Relaxed structures from a DFT study of the gas-phase oxidative addition MoCl4 + Si2H6 → Mo(SiH3)2Cl4

They can include metastable forms and fragments. Learned potentials proposed many of the starting structures.

A free molecule (4 Cl, 6 H, 1 Mo and 2 Si atoms, singlet), relaxed in ωB97X-D3(BJ):
13
pbc="F F F"
Mo -1.295 0.158 -0.548
Cl -0.378 2.086 -1.277
Cl -2.522 1.36 0.973
Cl -1.289 -0.896 -2.587
Cl -1.582 -1.848 0.444
Si 1.136 -0.382 -1.073
H 1.353 -1.822 -0.809
H 2.04 0.443 -0.238
H 1.42 -0.058 -2.485
Si 0.083 0.234 1.589
H -0.794 -0.019 2.749
H 1.118 -0.827 1.577
H 0.71 1.571 1.684
